Relaxed surfaces of IrReRh2 (P63/mmc)

Miller indices refer to the conventional cell with roughly a = 2.7 Å, c = 17.4 Å. A slab's termination, or an adsorbate's site, needn't be the most stable one. Unless it was free, the lattice is the bulk crystal's, which may come from another functional.

A (0001) slab (2 Ir, 2 Re and 4 Rh atoms), relaxed in RPBE with the first 4 atoms held:
8
Lattice="2.7568 0 0 -1.3784 2.3875 0 0 0 29.9261" pbc="T T F"
Rh 0 1.592 11.561
Ir 0 0 13.829
Rh 1.378 0.796 16.097
Re 0 0 18.248
Rh 0 1.592 7.307
Re 0 0 9.405
Rh 1.378 0.796 20.397
Ir 0 0 22.631

A (0001) slab with N added as an adsorbate (8 Ir, 1 N, 8 Re and 16 Rh atoms), relaxed in RPBE with the first 24 atoms held:
33
Lattice="5.5137 0 0 -2.7568 4.775 0 0 0 29.9261" pbc="T T F"
Rh 0 1.592 6.057
Rh 2.757 1.592 6.057
Rh -1.378 3.979 6.057
Rh 1.378 3.979 6.057
Re 0 0 8.155
Re 2.757 0 8.155
Re -1.378 2.387 8.155
Re 1.378 2.387 8.155
Rh 0 1.592 10.311
Rh 2.757 1.592 10.311
Rh -1.378 3.979 10.311
Rh 1.378 3.979 10.311
Ir 0 0 12.579
Ir 2.757 0 12.579
Ir -1.378 2.387 12.579
Ir 1.378 2.387 12.579
Rh 1.378 0.796 14.847
Rh 4.135 0.796 14.847
Rh 0 3.183 14.847
Rh 2.757 3.183 14.847
Re 0 0 16.998
Re 2.757 0 16.998
Re -1.378 2.387 16.998
Re 1.378 2.387 16.998
Rh 1.364 0.804 19.148
Rh 4.15 0.804 19.148
Rh 0 3.167 19.148
Rh 2.757 3.183 19.112
Ir 2.757 0 21.331
Ir 0 0.058 21.478
Ir -1.329 2.359 21.478
Ir 1.328 2.359 21.478
N 2.757 3.183 22.534

A (0001) slab with N added as an adsorbate (8 Ir, 1 N, 8 Re and 16 Rh atoms), relaxed in RPBE with the first 24 atoms held:
33
Lattice="5.5137 0 0 -2.7568 4.775 0 0 0 29.9261" pbc="T T F"
Rh 0 1.592 6.057
Rh 2.757 1.592 6.057
Rh -1.378 3.979 6.057
Rh 1.378 3.979 6.057
Re 0 0 8.155
Re 2.757 0 8.155
Re -1.378 2.387 8.155
Re 1.378 2.387 8.155
Rh 0 1.592 10.311
Rh 2.757 1.592 10.311
Rh -1.378 3.979 10.311
Rh 1.378 3.979 10.311
Ir 0 0 12.579
Ir 2.757 0 12.579
Ir -1.378 2.387 12.579
Ir 1.378 2.387 12.579
Rh 1.378 0.796 14.847
Rh 4.135 0.796 14.847
Rh 0 3.183 14.847
Rh 2.757 3.183 14.847
Re 0 0 16.998
Re 2.757 0 16.998
Re -1.378 2.387 16.998
Re 1.378 2.387 16.998
Rh 1.374 0.798 19.13
Rh 4.14 0.798 19.13
Rh 0 3.178 19.13
Rh 2.757 3.183 19.157
Ir 2.757 0 21.327
Ir 1.449 2.428 21.5
Ir 4.065 2.428 21.5
Ir 2.757 4.693 21.5
N 0 1.592 22.494

A (0001) slab with O added as an adsorbate (8 Ir, 1 O, 8 Re and 16 Rh atoms), relaxed in RPBE with the first 24 atoms held:
33
Lattice="5.5137 0 0 -2.7568 4.775 0 0 0 29.9261" pbc="T T F"
Rh 0 1.592 6.057
Rh 2.757 1.592 6.057
Rh -1.378 3.979 6.057
Rh 1.378 3.979 6.057
Re 0 0 8.155
Re 2.757 0 8.155
Re -1.378 2.387 8.155
Re 1.378 2.387 8.155
Rh 0 1.592 10.311
Rh 2.757 1.592 10.311
Rh -1.378 3.979 10.311
Rh 1.378 3.979 10.311
Ir 0 0 12.579
Ir 2.757 0 12.579
Ir -1.378 2.387 12.579
Ir 1.378 2.387 12.579
Rh 1.378 0.796 14.847
Rh 4.135 0.796 14.847
Rh 0 3.183 14.847
Rh 2.757 3.183 14.847
Re 0 0 16.998
Re 2.757 0 16.998
Re -1.378 2.387 16.998
Re 1.378 2.387 16.998
Rh 1.378 0.786 19.139
Rh 4.135 0.796 19.133
Rh -0.009 3.188 19.139
Rh 2.765 3.188 19.139
Ir 1.378 2.387 21.341
Ir 2.835 0.045 21.479
Ir 5.436 0.045 21.479
Ir 4.135 2.298 21.479
O -1.378 3.979 22.635

A (0001) slab with O added as an adsorbate (8 Ir, 1 O, 8 Re and 16 Rh atoms), relaxed in RPBE with the first 24 atoms held:
33
Lattice="5.5137 0 0 -2.7568 4.775 0 0 0 29.9261" pbc="T T F"
Rh 0 1.592 6.057
Rh 2.757 1.592 6.057
Rh -1.378 3.979 6.057
Rh 1.378 3.979 6.057
Re 0 0 8.155
Re 2.757 0 8.155
Re -1.378 2.387 8.155
Re 1.378 2.387 8.155
Rh 0 1.592 10.311
Rh 2.757 1.592 10.311
Rh -1.378 3.979 10.311
Rh 1.378 3.979 10.311
Ir 0 0 12.579
Ir 2.757 0 12.579
Ir -1.378 2.387 12.579
Ir 1.378 2.387 12.579
Rh 1.378 0.796 14.847
Rh 4.135 0.796 14.847
Rh 0 3.183 14.847
Rh 2.757 3.183 14.847
Re 0 0 16.998
Re 2.757 0 16.998
Re -1.378 2.387 16.998
Re 1.378 2.387 16.998
Rh 1.378 0.796 19.133
Rh 4.135 0.782 19.128
Rh 0.012 3.19 19.128
Rh 2.745 3.19 19.128
Ir -1.378 2.387 21.336
Ir 1.378 2.478 21.464
Ir 0.079 4.73 21.464
Ir 2.678 4.73 21.464
O 1.378 0.796 22.613
